Relaxed surfaces of SF6 (P-3m1)

Miller indices refer to the conventional cell with roughly a = 8.1 Å, c = 4.6 Å. A slab's termination, or an adsorbate's site, needn't be the most stable one. Unless it was free, the lattice is the bulk crystal's, which may come from another functional.

A (11-21) slab (72 F and 12 S atoms), relaxed in r2SCAN+rVV10:
84
Lattice="9.1742 0 0 -1.2564 9.0878 0 0 0 28.104" pbc="T T F"
F -0.545 7.502 6.775
F 0.446 5.68 7.579
F 1.339 7.685 7.946
F 5.062 4.78 8.093
S -0.069 7.03 8.199
F 7.696 6.376 8.452
F 3.052 5.405 8.818
F -0.585 8.381 8.819
F 4.844 6.626 9.316
F 8.432 3.649 9.409
S 4.441 5.117 9.499
F 0.406 6.558 9.623
F 4.036 3.607 9.682
F 3.013 0.929 9.786
F 0.225 1.823 10.234
F 5.828 4.826 10.181
F 1.133 3.824 10.595
F 2.714 8.19 10.621
S -0.284 3.183 10.84
F 3.821 5.452 10.906
F 4.884 1.101 10.978
F 7.473 2.543 11.085
F 7.202 7.285 11.131
S 3.464 0.467 11.22
F 8.38 4.543 11.447
F 0.787 8.92 11.463
F 2.957 1.831 11.819
F 5.252 7.984 11.944
F 0.174 2.717 12.272
F 8.366 0.047 12.363
F 1.481 6.203 12.442
S 6.657 7.642 12.563
F 3.915 0.004 12.656
F 5.226 3.483 12.8
F 6.204 6.149 12.765
F 8.062 7.299 13.182
F 2.454 4.378 13.265
F 6.199 1.658 13.624
F 3.356 6.38 13.628
S 1.941 5.736 13.873
F 7.1 3.661 13.987
F 6.113 7.999 13.995
F 1.513 0.753 14.109
F 0.525 5.092 14.117
S 5.685 3.016 14.231
F 4.27 2.372 14.476
F 1.427 7.094 14.48
F 5.172 4.374 14.839
F 8.738 1.454 14.922
F 1.421 2.603 15.339
F 2.4 5.269 15.304
F 3.71 8.748 15.448
S 0.968 1.111 15.541
F 6.145 2.549 15.662
F -0.74 8.705 15.741
F 7.452 6.035 15.832
F 2.373 0.768 16.16
F 4.668 6.921 16.285
F 5.582 8.92 16.641
F 8.42 4.209 16.657
S 4.161 8.285 16.884
F 0.424 1.467 16.973
F 0.153 6.21 17.019
F 2.741 7.652 17.126
F 3.805 3.3 17.198
S 7.91 5.569 17.264
F 4.911 0.562 17.483
F 6.493 4.929 17.509
F 1.797 3.926 17.923
F 7.4 6.929 17.87
F 4.612 7.824 18.318
F 3.589 5.146 18.422
F 7.219 2.195 18.481
S 3.185 3.636 18.605
F 8.367 5.103 18.695
F 2.781 2.126 18.788
F 8.211 0.371 19.285
F 4.574 3.347 19.286
F -0.07 2.376 19.652
S 7.695 1.722 19.906
F 2.564 3.972 20.011
F 6.286 1.068 20.158
F 7.179 3.073 20.525
F 8.17 1.25 21.329

A (20-21) slab (72 F and 12 S atoms), relaxed in r2SCAN+rVV10:
84
Lattice="7.9871 0 0 3.9936 11.3724 0 0 0 25.5928" pbc="T T F"
F 3.994 10.558 6.739
F 3.994 3.816 7.353
F 6.874 6.873 7.521
F 9.101 6.873 7.521
F 7.987 8.669 8.217
F 1.113 0.266 8.335
F 6.874 0.266 8.335
F 5.107 9.413 8.289
F 10.868 9.413 8.289
S 3.994 10.526 8.312
S 7.987 7.143 8.599
F 2.881 2.64 8.879
F 5.106 2.64 8.879
S 3.994 3.752 8.924
F 2.88 4.864 8.97
F 5.107 4.864 8.97
F 7.987 5.616 8.981
F 7.987 2.808 9.537
F 6.875 7.412 9.679
F 9.099 7.412 9.679
F 3.994 10.493 9.886
F 3.994 7.386 10.151
F 6.874 10.462 10.334
F 9.1 10.462 10.334
F 3.994 3.688 10.497
F 3.994 0.889 11.023
F 1.113 1.654 11.08
F 6.874 1.654 11.08
S 7.987 2.767 11.109
F 6.875 3.88 11.139
F 9.1 3.88 11.139
S 7.987 10.737 11.412
F 2.881 6.229 11.692
F 5.106 6.229 11.692
S 3.994 7.342 11.724
F 5.107 8.454 11.754
F 10.867 8.454 11.754
F 7.987 9.213 11.802
F 7.987 6.408 12.296
F 6.874 11.013 12.49
F 9.1 11.013 12.49
F 7.987 2.725 12.683
F 3.994 10.981 12.91
F 2.881 2.693 13.103
F 5.106 2.693 13.103
F 3.994 7.298 13.297
F 3.994 4.492 13.791
F 6.874 5.252 13.838
F 9.101 5.252 13.838
S 7.987 6.364 13.869
F 6.875 7.477 13.901
F 9.1 7.477 13.901
S 3.994 2.968 14.181
F 1.113 0.679 14.512
F 6.874 0.679 14.512
F 5.106 9.826 14.454
F 10.868 9.826 14.454
S 3.994 10.939 14.484
F 3.994 1.444 14.57
F 7.987 10.018 15.096
F 2.881 3.243 15.258
F 5.106 3.243 15.258
F 7.987 6.32 15.442
F 7.987 3.212 15.707
F 2.881 6.293 15.913
F 5.106 6.293 15.913
F 3.994 10.898 16.056
F 3.994 8.089 16.612
F 6.874 8.842 16.623
F 9.1 8.842 16.623
S 7.987 9.954 16.668
F 6.874 11.066 16.714
F 9.1 11.066 16.714
S 3.994 6.563 16.994
F 1.113 2.067 17.258
F 6.874 2.067 17.258
S 7.987 3.18 17.281
F 6.874 4.293 17.303
F 9.1 4.293 17.303
F 3.994 5.037 17.375
F 2.88 6.833 18.072
F 5.107 6.833 18.072
F 7.987 9.889 18.24
F 7.987 3.148 18.853
